Relaxed structures from a DFT study of CHCHCHCHCHCHCCH adsorbed on Al-terminated θ-CuAl2(001)

They can include metastable forms and reference structures, such as a clean host or a free molecule. Learned potentials proposed many of the starting structures, and made any amorphous part.

A slab (Al64C8Cu24H7), relaxed in rev-vdW-DF2 with the first 48 atoms held:
103
Lattice="12.0884 0 0 0 12.0884 0 0 0 25" pbc="T T F"
Al 3.979 0.957 6
Al 10.023 0.957 6
Al 0.957 2.065 6
Al 7.001 2.065 6
Al 5.088 3.979 6
Al 11.132 3.979 6
Al 2.065 5.088 6
Al 8.11 5.088 6
Al 3.979 7.001 6
Al 10.023 7.001 6
Al 0.957 8.11 6
Al 7.001 8.11 6
Al 5.088 10.023 6
Al 11.132 10.023 6
Al 2.065 11.132 6
Al 8.11 11.132 6
Cu 0 0 7.218
Cu 6.044 0 7.218
Cu 3.022 3.022 7.218
Cu 9.066 3.022 7.218
Cu 0 6.044 7.218
Cu 6.044 6.044 7.218
Cu 3.022 9.066 7.218
Cu 9.066 9.066 7.218
Al 2.065 0.957 8.435
Al 8.11 0.957 8.435
Al 5.088 2.065 8.435
Al 11.132 2.065 8.435
Al 0.957 3.979 8.435
Al 7.001 3.979 8.435
Al 3.979 5.088 8.435
Al 10.023 5.088 8.435
Al 2.065 7.001 8.435
Al 8.11 7.001 8.435
Al 5.088 8.11 8.435
Al 11.132 8.11 8.435
Al 0.957 10.023 8.435
Al 7.001 10.023 8.435
Al 3.979 11.132 8.435
Al 10.023 11.132 8.435
Cu 0 0 9.653
Cu 6.044 0 9.653
Cu 3.022 3.022 9.653
Cu 9.066 3.022 9.653
Cu 0 6.044 9.653
Cu 6.044 6.044 9.653
Cu 3.022 9.066 9.653
Cu 9.066 9.066 9.653
Al 5.098 3.95 10.746
Al 3.985 0.933 10.845
Al 6.995 2.028 10.791
Al 0.963 2.062 10.776
Al 11.158 3.995 10.784
Al 0.964 8.12 10.779
Al 6.977 8.084 10.788
Al 5.084 10.017 10.788
Al 11.16 10.042 10.791
Al 10.039 0.958 10.878
Al 2.065 5.1 10.86
Al 8.081 5.074 10.896
Al 3.961 6.987 10.866
Al 10.022 6.986 10.863
Al 2.074 11.15 10.88
Al 8.114 11.134 10.858
Cu 3.007 2.996 11.985
Cu 3.029 9.091 12.073
Cu 9.069 9.054 12.139
Cu 0.057 0.065 12.173
Cu 9.065 3.014 12.175
Cu 5.957 5.975 12.194
Cu 0.057 6.061 12.171
Cu 6.005 12.056 12.165
Al 11.292 8.389 13.038
Al 6.862 9.729 13.042
Al 8.154 0.873 13.127
Al 11.367 2.426 13.058
Al 6.756 3.594 13.063
Al 9.996 5.147 13.125
Al 8.092 6.958 13.142
Al 10.052 11.139 13.15
Al 4.216 4.617 13.299
Al 1.807 1.36 13.374
Al 1.731 7.457 13.363
Al 4.81 7.853 13.442
Al 4.348 10.68 13.43
Al 4.669 1.728 13.484
Al 1.364 4.276 13.489
Al 1.186 10.288 13.45
C 3.238 0.918 14.694
C 2.791 5.11 14.701
C 2.882 6.546 14.729
C 3.425 11.53 15.037
C 2.176 10.708 15.306
C 3.842 7.299 15.448
H 3.08 1.553 15.592
H 3.138 4.585 15.615
C 3.647 8.715 15.688
C 2.4 9.32 15.65
H 1.526 8.676 15.825
H 4.529 9.323 15.912
H 1.377 11.22 15.873
H 4.139 11.428 15.882
H 4.624 6.772 16.021

A slab (Al64C8Cu24H7), relaxed in rev-vdW-DF2 with the first 48 atoms held:
103
Lattice="12.0884 0 0 0 12.0884 0 0 0 25" pbc="T T F"
Al 3.979 0.957 6
Al 10.023 0.957 6
Al 0.957 2.065 6
Al 7.001 2.065 6
Al 5.088 3.979 6
Al 11.132 3.979 6
Al 2.065 5.088 6
Al 8.11 5.088 6
Al 3.979 7.001 6
Al 10.023 7.001 6
Al 0.957 8.11 6
Al 7.001 8.11 6
Al 5.088 10.023 6
Al 11.132 10.023 6
Al 2.065 11.132 6
Al 8.11 11.132 6
Cu 0 0 7.218
Cu 6.044 0 7.218
Cu 3.022 3.022 7.218
Cu 9.066 3.022 7.218
Cu 0 6.044 7.218
Cu 6.044 6.044 7.218
Cu 3.022 9.066 7.218
Cu 9.066 9.066 7.218
Al 2.065 0.957 8.435
Al 8.11 0.957 8.435
Al 5.088 2.065 8.435
Al 11.132 2.065 8.435
Al 0.957 3.979 8.435
Al 7.001 3.979 8.435
Al 3.979 5.088 8.435
Al 10.023 5.088 8.435
Al 2.065 7.001 8.435
Al 8.11 7.001 8.435
Al 5.088 8.11 8.435
Al 11.132 8.11 8.435
Al 0.957 10.023 8.435
Al 7.001 10.023 8.435
Al 3.979 11.132 8.435
Al 10.023 11.132 8.435
Cu 0 0 9.653
Cu 6.044 0 9.653
Cu 3.022 3.022 9.653
Cu 9.066 3.022 9.653
Cu 0 6.044 9.653
Cu 6.044 6.044 9.653
Cu 3.022 9.066 9.653
Cu 9.066 9.066 9.653
Al 10.016 0.948 10.752
Al 0.946 2.057 10.843
Al 6.987 2.075 10.782
Al 5.058 3.952 10.807
Al 2.047 5.077 10.817
Al 8.113 5.051 10.827
Al 3.957 6.992 10.81
Al 10.03 6.984 10.799
Al 0.954 8.159 10.761
Al 5.109 10.002 10.788
Al 11.135 10.026 10.78
Al 8.139 11.123 10.79
Al 3.972 0.99 10.897
Al 11.128 3.995 10.865
Al 7.025 8.062 10.907
Al 2.074 11.174 10.91
Cu 6.08 12.073 12.049
Cu 0.016 6.133 12.062
Cu 3.023 9.151 12.139
Cu 12.062 12.077 12.084
Cu 2.904 3.03 12.204
Cu 9.07 3.028 12.17
Cu 6.119 5.979 12.195
Cu 9.084 8.973 12.171
Al 8.046 0.916 13.128
Al 6.649 3.619 13.074
Al 3.953 5.205 13.088
Al 8.523 6.572 13.099
Al 2.029 7.166 13.146
Al 5.122 8.115 13.11
Al 11.354 8.329 13.062
Al 6.994 9.993 13.097
Al 9.988 11.058 13.132
Al 10.702 1.621 13.346
Al 4.233 10.962 13.27
Al 4.725 1.698 13.508
Al 1.301 4.528 13.467
Al 10.499 4.735 13.484
Al 1.1 10.274 13.461
Al 1.408 1.492 13.576
C 3.86 0.253 14.655
C 11.999 2.396 14.74
C 11.962 3.882 14.716
C 2.388 0.446 15.015
C 1.603 11.269 15.29
H 4.496 0.026 15.538
H 11.889 4.348 15.718
H 2.213 10.464 15.745
C 11.413 1.649 15.779
H 2.287 1.131 15.884
C 0.287 11.316 15.883
C 11.453 0.246 16.09
H 12.048 10.351 16.288
H 10.782 2.224 16.479
H 10.598 12.022 16.701

A slab (Al64C8Cu24H7), relaxed in rev-vdW-DF2 with the first 48 atoms held:
103
Lattice="12.0884 0 0 0 12.0884 0 0 0 25" pbc="T T F"
Al 3.979 0.957 6
Al 10.023 0.957 6
Al 0.957 2.065 6
Al 7.001 2.065 6
Al 5.088 3.979 6
Al 11.132 3.979 6
Al 2.065 5.088 6
Al 8.11 5.088 6
Al 3.979 7.001 6
Al 10.023 7.001 6
Al 0.957 8.11 6
Al 7.001 8.11 6
Al 5.088 10.023 6
Al 11.132 10.023 6
Al 2.065 11.132 6
Al 8.11 11.132 6
Cu 0 0 7.218
Cu 6.044 0 7.218
Cu 3.022 3.022 7.218
Cu 9.066 3.022 7.218
Cu 0 6.044 7.218
Cu 6.044 6.044 7.218
Cu 3.022 9.066 7.218
Cu 9.066 9.066 7.218
Al 2.065 0.957 8.435
Al 8.11 0.957 8.435
Al 5.088 2.065 8.435
Al 11.132 2.065 8.435
Al 0.957 3.979 8.435
Al 7.001 3.979 8.435
Al 3.979 5.088 8.435
Al 10.023 5.088 8.435
Al 2.065 7.001 8.435
Al 8.11 7.001 8.435
Al 5.088 8.11 8.435
Al 11.132 8.11 8.435
Al 0.957 10.023 8.435
Al 7.001 10.023 8.435
Al 3.979 11.132 8.435
Al 10.023 11.132 8.435
Cu 0 0 9.653
Cu 6.044 0 9.653
Cu 3.022 3.022 9.653
Cu 9.066 3.022 9.653
Cu 0 6.044 9.653
Cu 6.044 6.044 9.653
Cu 3.022 9.066 9.653
Cu 9.066 9.066 9.653
Al 0.951 2.098 10.747
Al 5.138 3.955 10.737
Al 3.971 0.89 10.824
Al 7.046 2.059 10.816
Al 11.158 3.995 10.794
Al 8.119 5.109 10.806
Al 10.017 6.996 10.829
Al 0.929 8.133 10.763
Al 6.944 8.13 10.8
Al 5.051 10.037 10.801
Al 11.132 10.033 10.809
Al 10.039 0.963 10.876
Al 2.072 5.078 10.905
Al 3.924 7.012 10.905
Al 2.045 11.14 10.872
Al 8.118 11.139 10.85
Cu 3.074 2.952 12.043
Cu 0.01 0.068 12.148
Cu 2.946 9.134 12.089
Cu 9.008 9.066 12.134
Cu 6.05 12.065 12.137
Cu 9.141 3.017 12.154
Cu 0.034 6.021 12.152
Cu 5.959 6.116 12.166
Al 5.275 2.175 12.985
Al 11.14 8.207 13.047
Al 8.172 0.91 13.127
Al 2.107 0.977 13.052
Al 11.483 2.398 13.068
Al 7.081 4.072 13.144
Al 4.12 4.859 13.138
Al 9.99 5.137 13.108
Al 8.108 6.968 13.106
Al 6.791 9.811 13.063
Al 10.017 11.135 13.141
Al 1.709 7.399 13.278
Al 0.874 10.143 13.331
Al 4.159 10.921 13.287
Al 4.769 8.007 13.44
Al 1.381 4.223 13.521
C 3.168 12.072 14.6
C 2.807 5.143 14.707
C 2.849 6.569 14.691
H 3.717 0.87 14.97
C 3.741 7.441 15.392
C 2.069 11.726 15.441
C 1.385 10.489 15.535
H 3.259 4.63 15.579
H 1.257 8.342 15.632
C 1.987 9.161 15.584
C 3.312 8.804 15.668
H 4.065 9.562 15.909
H 1.615 0.457 16.02
H 4.543 7.017 16.02
H 0.418 10.543 16.053

A slab (Al64C8Cu24H7), relaxed in rev-vdW-DF2 with the first 48 atoms held:
103
Lattice="12.0884 0 0 0 12.0884 0 0 0 25" pbc="T T F"
Al 3.979 0.957 6
Al 10.023 0.957 6
Al 0.957 2.065 6
Al 7.001 2.065 6
Al 5.088 3.979 6
Al 11.132 3.979 6
Al 2.065 5.088 6
Al 8.11 5.088 6
Al 3.979 7.001 6
Al 10.023 7.001 6
Al 0.957 8.11 6
Al 7.001 8.11 6
Al 5.088 10.023 6
Al 11.132 10.023 6
Al 2.065 11.132 6
Al 8.11 11.132 6
Cu 0 0 7.218
Cu 6.044 0 7.218
Cu 3.022 3.022 7.218
Cu 9.066 3.022 7.218
Cu 0 6.044 7.218
Cu 6.044 6.044 7.218
Cu 3.022 9.066 7.218
Cu 9.066 9.066 7.218
Al 2.065 0.957 8.435
Al 8.11 0.957 8.435
Al 5.088 2.065 8.435
Al 11.132 2.065 8.435
Al 0.957 3.979 8.435
Al 7.001 3.979 8.435
Al 3.979 5.088 8.435
Al 10.023 5.088 8.435
Al 2.065 7.001 8.435
Al 8.11 7.001 8.435
Al 5.088 8.11 8.435
Al 11.132 8.11 8.435
Al 0.957 10.023 8.435
Al 7.001 10.023 8.435
Al 3.979 11.132 8.435
Al 10.023 11.132 8.435
Cu 0 0 9.653
Cu 6.044 0 9.653
Cu 3.022 3.022 9.653
Cu 9.066 3.022 9.653
Cu 0 6.044 9.653
Cu 6.044 6.044 9.653
Cu 3.022 9.066 9.653
Cu 9.066 9.066 9.653
Al 3.937 0.927 10.801
Al 10.028 0.936 10.788
Al 6.986 2.125 10.814
Al 8.098 5.041 10.816
Al 2.085 5.086 10.783
Al 10.003 6.95 10.785
Al 3.983 6.972 10.806
Al 0.966 8.11 10.833
Al 5.09 10.001 10.828
Al 11.146 9.99 10.795
Al 2.069 11.113 10.837
Al 8.118 11.111 10.819
Al 0.909 2.097 10.85
Al 5.061 4.02 10.904
Al 11.111 3.993 10.879
Al 6.989 8.085 10.875
Cu 6.031 0.01 12.131
Cu 2.985 3.004 12.087
Cu 9.111 2.971 12.14
Cu 0.01 6.087 12.066
Cu 3.012 9.015 12.142
Cu 9.034 9.001 12.138
Cu 0.018 12.077 12.12
Cu 6.074 6.002 12.171
Al 8.177 0.807 13.011
Al 5.172 2.149 12.985
Al 2.232 6.792 13.05
Al 0.958 4.028 13.089
Al 8.38 6.761 13.066
Al 11.134 8.098 13.122
Al 0.915 9.963 13.122
Al 6.912 9.956 13.109
Al 10.06 11.01 13.128
Al 3.924 11.152 13.115
Al 2.085 0.923 13.165
Al 5.078 8.07 13.153
Al 7.322 4.166 13.342
Al 10.825 1.636 13.394
Al 10.303 4.828 13.462
Al 4.089 4.94 13.459
C 6.107 3.177 14.578
C 11.712 3.936 14.623
C 4.754 3.582 14.838
C 11.393 2.576 15.208
H 6.529 2.405 15.255
H 2.096 3.829 15.305
H 0.02 4.646 15.381
H 10.392 2.487 15.678
C 3.908 2.781 15.661
C 2.524 2.894 15.677
C 0.257 1.748 15.896
C 1.641 1.843 16.044
H 4.348 1.883 16.127
H 11.908 0.843 16.337
H 2.122 0.979 16.519
